Relaxed surfaces of Ba2Ge (Pnma)

Miller indices refer to the conventional cell with roughly a = 8.5 Å, b = 5.5 Å, c = 10.1 Å. A slab's termination, or an adsorbate's site, needn't be the most stable one. Unless it was free, the lattice is the bulk crystal's, which may come from another functional.

A (001) slab with N added as an adsorbate (Ba8Ge4N), relaxed in RPBE with the first 7 atoms held:
13
Lattice="5.5521 0 0 0 8.6863 0 0 0 24.454" pbc="T T F"
Ba 4.164 0.421 6.638
Ba 1.388 5.362 7.28
Ge 1.388 2.091 7.679
Ge 4.164 6.557 9.107
Ba 4.164 3.104 9.432
Ba 1.388 8.518 10.062
Ba 1.388 4.175 11.892
Ge 4.177 2.134 12.693
Ba 4.155 7.313 12.693
Ge 1.376 6.251 14.336
N 4.34 1.877 14.555
Ba 1.335 0.974 14.815
Ba 4.18 4.343 15.357

A (001) slab with N added as an adsorbate (Ba8Ge4N), relaxed in RPBE with the first 7 atoms held:
13
Lattice="5.5521 0 0 0 8.6863 0 0 0 24.454" pbc="T T F"
Ba 4.164 0.421 6.638
Ba 1.388 5.362 7.28
Ge 1.388 2.091 7.679
Ge 4.164 6.557 9.107
Ba 4.164 3.104 9.432
Ba 1.388 8.518 10.062
Ba 1.388 4.175 11.892
Ge 4.164 2.015 12.59
Ba 4.164 7.436 12.639
Ge 1.388 6.133 14.538
Ba 1.388 1.614 14.603
N 1.388 4.188 14.607
Ba 4.164 4.425 15.208
